Relaxed structures from a DFT study of interstitial H near the interface of SiO2 on the polar faces of GaN

They can include metastable forms and reference structures, such as a clean host or a free molecule. Learned potentials proposed many of the starting structures, and made any amorphous part.

A periodic cell (Ga158H13N150O146Si66, charge -1), relaxed in HSE06:
533
Lattice="11.0371 11.4701 0 -11.9201 11.4701 0 0.483 -0.349 25.1699" pbc="T T T"
N -9.171 8.863 0.447
N -3.016 7.22 0.509
N 2.311 8.834 0.471
N -3.474 18.695 0.51
N -6.88 11.126 0.619
N -2.1 4.192 0.701
N 3.233 5.738 0.73
N 0.124 6.483 0.731
N -6.062 8.021 0.699
N 5.4 8 0.747
N -2.537 15.674 0.706
N 5.803 16.343 0.748
N 2.784 17.217 0.722
N -0.32 17.966 0.728
N -0.76 9.57 0.839
N 7.678 10.404 0.797
N -5.669 16.356 0.757
N -1.219 21.046 0.836
N -1.169 1.21 0.919
N 1.011 3.476 0.862
N -3.749 10.371 0.853
N -10.031 11.94 0.857
N 1.455 11.932 0.862
N -1.593 12.675 0.909
N -4.717 13.406 0.908
N 6.742 13.392 0.879
N 0.567 14.949 0.86
N 4.53 11.125 1.012
N -7.808 14.197 0.979
N 3.64 14.186 0.964
Ga -7.401 9.357 1.225
Ga -3.472 5.438 1.255
Ga 1.889 7.07 1.283
Ga -1.217 7.743 1.259
Ga -4.273 8.562 1.326
Ga 7.174 8.591 1.318
Ga 4.074 9.37 1.258
Ga -10.459 10.099 1.321
Ga 1.05 10.088 1.325
Ga -3.909 16.924 1.269
Ga 1.443 18.544 1.27
Ga -1.676 19.218 1.252
Ga -2.526 2.438 1.427
Ga 2.765 4.005 1.443
Ga -0.361 4.745 1.369
Ga 5.003 6.21 1.395
Ga -5.155 11.595 1.395
Ga 6.258 11.59 1.395
Ga -8.202 12.361 1.364
Ga -2.933 13.915 1.433
Ga 2.324 15.475 1.437
Ga -0.794 16.222 1.368
Ga 4.563 17.672 1.37
Ga 0.558 1.712 1.506
Ga -2.008 10.903 1.494
Ga 9.419 10.904 1.465
Ga 3.254 12.36 1.457
Ga 0.14 13.172 1.501
Ga 5.416 14.64 1.516
Ga -6.038 14.664 1.533
N -7.389 9.326 3.225
N -1.673 19.253 3.245
N -0.338 4.728 3.326
N -3.425 5.505 3.252
N 4.987 6.248 3.336
N -6.495 6.266 3.313
N 1.889 7.042 3.267
N -1.231 7.781 3.25
N -4.29 8.546 3.28
N 7.188 8.552 3.28
N 4.076 9.277 3.302
N -10.459 10.078 3.283
N 1.02 10.074 3.299
N -8.245 12.366 3.341
N -0.776 16.204 3.325
N -3.864 16.975 3.261
N 1.454 18.53 3.253
N 0.578 1.684 3.426
N 2.763 3.982 3.377
N -2.062 10.855 3.42
N 9.411 10.851 3.401
N -5.169 11.597 3.353
N 6.337 11.611 3.392
N 3.194 12.402 3.436
N 0.133 13.157 3.427
N -2.972 13.918 3.389
N 8.5 13.921 3.385
N -6.054 14.664 3.446
N 5.414 14.667 3.438
N 2.32 15.467 3.374
Ga 0.115 6.526 3.907
Ga -2.975 7.266 3.933
Ga 5.412 8.049 3.941
Ga -6.066 8.056 3.919
Ga -9.134 8.826 3.929
Ga -0.736 9.546 3.947
Ga 4.539 11.082 3.906
Ga 2.771 17.253 3.946
Ga -0.326 18.004 3.901
Ga -3.421 18.746 3.931
Ga -1.188 21.023 3.934
Ga 0.994 3.48 3.997
Ga -2.112 4.246 3.957
Ga -5.168 4.999 3.97
Ga 3.213 5.776 3.957
Ga 2.341 8.813 3.958
Ga -3.841 10.322 3.969
Ga 7.632 10.329 3.981
Ga -6.936 11.086 3.962
Ga -10.015 11.854 3.965
Ga 1.449 11.852 4
Ga 9.833 12.645 4.01
Ga -1.635 12.651 4.023
Ga -4.729 13.377 4.01
Ga 6.742 13.379 4.018
Ga -7.84 14.157 4.004
Ga 3.632 14.172 4.032
Ga 0.557 14.951 3.996
Ga -2.548 15.721 3.961
Ga -5.605 16.47 3.987
N 0.993 3.465 5.93
N -2.113 4.249 5.912
N -5.178 5.009 5.924
N 3.225 5.763 5.905
N 0.12 6.523 5.883
N -2.978 7.279 5.899
N 5.43 8.044 5.919
N -6.056 8.054 5.894
N -9.131 8.833 5.893
N 2.336 8.826 5.922
N -0.739 9.558 5.904
N -3.846 10.325 5.927
N 7.637 10.321 5.94
N -6.936 11.092 5.927
N 4.541 11.092 5.921
N -10.029 11.854 5.92
N -4.748 13.387 5.947
N 0.552 14.938 5.931
N -2.552 15.719 5.914
N -5.616 16.471 5.935
N 2.783 17.241 5.896
N -0.318 17.998 5.877
N -3.417 18.749 5.9
N -1.177 21.032 5.894
N 1.435 11.851 5.95
N -1.64 12.638 5.973
N 9.839 12.636 5.964
N 6.728 13.398 5.959
N -7.846 14.165 5.956
N 3.633 14.181 5.981
Ga -0.337 4.733 6.526
Ga 1.901 7.037 6.51
Ga -1.214 7.792 6.534
Ga -2.067 10.822 6.542
Ga 9.411 10.822 6.542
Ga 3.21 12.362 6.542
Ga -2.984 13.927 6.534
Ga 8.493 13.925 6.533
Ga -0.776 16.207 6.525
Ga 1.461 18.513 6.5
Ga -1.654 19.266 6.529
Ga 0.587 1.674 6.556
Ga 2.746 3.996 6.554
Ga -3.43 5.511 6.585
Ga 4.982 6.271 6.575
Ga -4.294 8.549 6.564
Ga 7.188 8.548 6.574
Ga -7.369 9.313 6.569
Ga 4.111 9.318 6.561
Ga 1.005 10.079 6.585
Ga -5.166 11.6 6.563
Ga 6.304 11.601 6.553
Ga -8.273 12.365 6.551
Ga 0.146 13.149 6.571
Ga -6.064 14.688 6.554
Ga 5.415 14.695 6.561
Ga 2.303 15.474 6.56
Ga -3.869 16.984 6.588
Ga 4.54 17.745 6.565
Ga 0.568 21.553 6.566
N 1.924 7.04 8.439
N 1.483 18.517 8.43
N 0.603 1.667 8.517
N 2.714 4.007 8.497
N -0.343 4.714 8.472
N 4.985 6.268 8.54
N -1.221 7.797 8.491
N -4.285 8.556 8.532
N 7.197 8.555 8.541
N -7.355 9.313 8.547
N -2.048 10.81 8.495
N 9.433 10.81 8.495
N -5.159 11.607 8.521
N 6.321 11.608 8.521
N -8.281 12.37 8.505
N 3.197 12.372 8.505
N 0.158 13.142 8.528
N -3.003 13.924 8.463
N 8.478 13.925 8.463
N -6.079 14.697 8.503
N 5.4 14.702 8.509
N 2.27 15.485 8.501
N -0.784 16.187 8.471
N 4.544 17.742 8.532
N -1.661 19.269 8.488
N 0.57 21.561 8.545
N -3.451 5.51 8.552
N 4.124 9.313 8.551
N 1.008 10.089 8.561
N -3.891 16.98 8.555
Ga 0.154 6.518 8.995
Ga -1.657 12.642 9.009
Ga 9.823 12.643 9.005
Ga -0.287 17.991 8.992
Ga -2.111 4.221 9.121
Ga 2.331 8.793 9.135
Ga -6.935 11.131 9.116
Ga 4.543 11.132 9.112
Ga -4.758 13.417 9.123
Ga 6.719 13.416 9.121
Ga -7.874 14.197 9.055
Ga 3.603 14.198 9.052
Ga -2.552 15.691 9.122
Ga 1.887 20.266 9.134
Ga 0.971 3.458 9.176
Ga 3.211 5.769 9.175
Ga -2.972 7.282 9.192
Ga -6.02 8.023 9.199
Ga 5.458 8.024 9.198
Ga -0.736 9.542 9.205
Ga -3.808 10.339 9.159
Ga 7.669 10.342 9.159
Ga -10.018 11.864 9.216
Ga 1.463 11.866 9.218
Ga 0.529 14.932 9.182
Ga -5.658 16.453 9.236
Ga 5.819 16.456 9.237
Ga 2.769 17.244 9.173
Ga -3.412 18.754 9.196
Ga -1.176 21.014 9.199
N 0.218 6.521 10.86
N -1.691 12.653 10.886
N 9.789 12.655 10.883
N -7.936 14.228 10.94
N 3.54 14.23 10.939
N -0.225 17.991 10.859
N -2.127 4.208 11.061
N 3.223 5.763 11.099
N 2.37 8.8 11.086
N -3.74 10.368 11.108
N 7.738 10.37 11.11
N -6.947 11.149 11.101
N 4.531 11.151 11.101
N -4.797 13.426 11.072
N 6.679 13.428 11.072
N -2.568 15.676 11.06
N 2.782 17.239 11.098
N 1.927 20.272 11.084
N 0.892 3.43 11.201
N -2.974 7.271 11.172
N -5.998 8.05 11.223
N 5.481 8.051 11.222
N -0.692 9.486 11.248
N 0.451 14.901 11.204
N -3.414 18.742 11.178
N -1.131 20.957 11.243
N -9.995 11.876 11.276
N 1.484 11.877 11.279
N -5.705 16.425 11.25
N 5.771 16.427 11.251
Ga -7.355 9.339 11.457
Ga 4.125 9.341 11.454
Ga -0.38 4.844 11.592
Ga 8.476 13.886 11.649
Ga -0.821 16.313 11.594
Ga 0.431 1.575 11.687
Ga -1.135 7.597 11.658
Ga -1.942 10.909 11.668
Ga 9.535 10.91 11.664
Ga -5.124 11.63 11.687
Ga 6.353 11.632 11.687
Ga -8.178 12.516 11.717
Ga 3.3 12.518 11.718
Ga -0.009 13.045 11.686
Ga -3.001 13.886 11.653
Ga -6.203 14.589 11.713
Ga 5.272 14.59 11.712
Ga -1.575 19.068 11.656
Ga 2.711 3.997 11.78
Ga -3.463 5.45 11.764
Ga 1.889 7 11.773
Ga 2.27 15.469 11.781
Ga -3.903 16.919 11.764
Ga 1.446 18.471 11.772
Ga -4.211 8.622 11.876
Ga 7.264 8.625 11.881
Ga 1.095 10.034 11.913
Ga 0.651 21.506 11.915
Ga 4.91 6.268 11.95
Ga 4.467 17.736 11.957
O -0.856 6.051 13.044
O -1.291 17.506 13.049
O -0.961 11.807 13.172
O 10.52 11.808 13.168
O -7.037 13.529 13.198
O 4.426 13.539 13.2
H 2.715 3.923 13.309
H 1.666 6.938 13.287
H 2.275 15.411 13.312
H 1.219 18.414 13.285
O -5.271 11.323 13.431
O 6.205 11.336 13.433
O -2.968 13.475 13.418
O 8.512 13.476 13.414
O -3.291 5.306 13.556
O -3.73 16.769 13.553
O -4.079 8.957 13.668
O 7.379 8.963 13.674
O -9.997 9.781 13.662
O 1.485 9.777 13.659
O 4.788 6.377 13.777
O 4.341 17.827 13.786
Si -1.872 5.585 14.234
Si -2.09 12.409 14.238
Si 9.387 12.409 14.233
Si -2.313 17.045 14.237
Si -4.402 10.375 14.388
Si 7.066 10.385 14.392
O -2.977 11.135 14.728
O 8.502 11.134 14.72
Si -6.961 13.896 14.801
Si 4.505 13.913 14.801
O -1.319 4.262 14.949
O -8.313 8.07 14.886
O 3.161 8.076 14.909
Si -9.087 9.486 14.941
Si 2.39 9.496 14.944
O -5.857 15.1 14.882
O 5.602 15.126 14.865
O -7.927 10.629 14.975
O 3.55 10.639 14.971
O -1.776 15.725 14.972
Si 3.928 6.671 15.11
Si 3.481 18.133 15.117
O 2.816 5.485 15.314
O -1.862 6.829 15.27
O -8.41 14.387 15.32
O 3.06 14.397 15.338
O 2.363 16.957 15.34
O -2.301 18.295 15.266
O -0.892 1.688 15.449
O -1.335 13.156 15.456
O 0.985 3.498 15.678
O -5.365 10.256 15.699
O 6.107 10.277 15.709
O -6.502 12.668 15.733
O 4.978 12.688 15.726
O 0.536 14.973 15.704
Si -0.582 3.209 15.921
Si 2.494 4.022 15.92
Si -1.03 14.675 15.94
O -4.131 5.873 16.015
Si -6.734 11.08 15.978
Si 4.734 11.102 15.982
Si 2.044 15.495 15.954
O -4.548 17.304 16.027
Si 6.326 15.812 16.143
Si -5.142 15.78 16.169
O 1.531 9.557 16.297
O 1.109 21 16.305
Si -2.968 6.956 16.427
Si -3.399 18.406 16.432
O -6.708 6.785 16.535
O 4.788 6.777 16.522
O -3.285 8.533 16.653
O 8.2 8.513 16.659
O -4.02 14.764 16.716
O 7.472 14.813 16.669
O -0.973 9.869 16.851
O -1.391 21.301 16.851
O -6.297 15.912 17.3
O 5.184 15.922 17.289
O -1.131 3.355 17.454
O 2.63 4.105 17.504
Si 0.496 9.583 17.506
Si 9.047 9.637 17.479
Si -2.449 9.656 17.487
O -7.218 10.8 17.493
O 4.223 10.849 17.49
O -1.576 14.812 17.475
O 2.174 15.577 17.54
Si 0.075 21.024 17.515
O 8.164 10.978 17.647
O -3.353 10.982 17.683
Si 5.27 5.935 17.844
Si 4.823 17.407 17.849
O -2.377 6.472 17.851
O -2.805 17.925 17.855
Si -2.666 3.225 18.017
Si -3.102 14.673 18.056
O 0.523 8.154 18.292
O 0.106 19.603 18.311
O -10.544 10.762 18.527
O 0.91 10.787 18.523
O -4.884 6.436 18.676
O 6.602 6.427 18.674
O -3.347 13.292 18.837
O 8.092 13.307 18.764
Si 2.752 4.856 18.908
O 4.058 5.822 18.899
Si 7.597 11.787 18.946
O 3.627 17.279 18.919
O -2.095 9.202 19.005
O 9.391 9.202 19.005
Si -7.019 11.273 19.028
Si 4.452 11.278 19.04
Si -3.895 11.785 18.998
Si 2.324 16.309 18.954
O -3.123 4.371 19.076
Si -3.352 5.978 19.05
O 6.019 11.652 19.116
O -3.563 15.835 19.097
Si -3.786 17.443 19.054
O 1.452 5.776 19.185
O -5.482 11.731 19.154
O -7.904 12.607 19.288
O 3.616 12.631 19.346
O 1.037 17.245 19.259
Si 0.976 7.273 19.579
Si 0.561 18.749 19.618
O 2.934 3.646 19.941
O 3.987 9.996 19.949
O -7.419 10.019 20.002
Si -10.683 11.321 20.049
O 2.519 15.104 19.988
Si 0.765 11.327 20.052
O 2.248 8.007 20.237
O 1.666 1.397 20.251
Si 9.469 10.115 20.346
O -3.315 11.078 20.339
O 8.241 11.155 20.296
O 1.241 12.854 20.277
Si -8.773 13.56 20.28
O 1.83 19.513 20.257
O -2.892 6.633 20.441
Si -2.03 10.107 20.354
Si 2.727 13.547 20.359
O -3.32 18.11 20.434
O -0.777 11.116 20.465
O 10.751 11.078 20.488
O -0.266 7.104 20.623
O -0.69 18.6 20.657
Si 2.849 9.343 20.918
Si -8.579 9.365 20.946
O 1.662 10.429 21.039
O -9.74 10.482 21.046
H 6.599 9.314 21.183
Si -1.715 7.359 21.286
Si -2.157 18.841 21.295
O -1.974 8.95 21.462
O -2.421 20.433 21.464
O -7.957 13.654 21.666
O 3.477 13.623 21.777
O 5.057 11.59 21.948
Ga 6.196 10.24 22.341
O 3.268 8.927 22.43
O -6.555 11.522 22.356
O -8.215 8.925 22.471
O -1.832 6.76 22.808
Si 4.489 12.814 22.772
Si -7.088 12.955 22.815
O -2.3 18.221 22.805
O -5.739 8.968 23.431
O 4.955 4.54 23.488
O -0.422 4.613 23.548
O 1.208 7.602 23.5
O 7.397 11.121 23.468
O 4.511 15.962 23.512
O -0.86 16.104 23.548
O 0.708 19.121 23.518
O -1.666 2.237 23.611
O -3.118 4.394 23.638
O 2.357 5.008 23.588
O -5.893 13.738 23.583
O -2.059 13.721 23.622
O 5.624 13.667 23.562
O -3.55 15.887 23.645
O 1.909 16.518 23.567
O 1.129 1.181 23.744
O -4.487 6.591 23.658
O 6.932 6.626 23.667
O 5.606 9.127 23.723
O 4.249 6.956 23.832
O 8.328 8.638 23.816
O -3.129 8.664 23.831
Si 2.369 8.661 23.79
Ga -5.863 10.708 23.797
O -1.553 10.685 23.838
O -4.122 11.238 23.824
O 0.783 12.62 23.751
O 3.846 18.389 23.814
Si 1.873 20.172 23.789
Ga 0.798 5.88 23.943
Si -2.941 7.078 23.941
O 1.657 10.131 23.907
O -9.803 10.203 23.876
O 9.94 10.639 23.906
O 3.416 12.237 23.904
Ga 0.35 17.375 23.94
Si -3.417 18.529 23.939
Si -1.681 3.772 24.047
O -8.218 12.513 23.957
Ga 6.167 15.413 23.959
Ga -5.313 15.496 23.979
Ga -0.616 0.891 24.114
Si 3.796 5.406 24.105
Si -5.731 7.564 24.099
Ga -0.981 12.378 24.106
Si -2.111 15.257 24.053
Si 3.359 16.854 24.096
Si 5.705 7.636 24.151
Si 8.425 10.183 24.197
Si -3.012 10.195 24.257
Si 1.962 11.673 24.265
Si -9.598 11.75 24.27
H 1.507 3.073 25.011
H -0.313 9.343 24.994
H 7.151 13.002 25.026
H 1.068 14.538 25.009
H -0.799 20.824 24.992
H -4.268 13.02 25.054
H 4.2 13.788 25.118
H -7.243 13.863 25.135
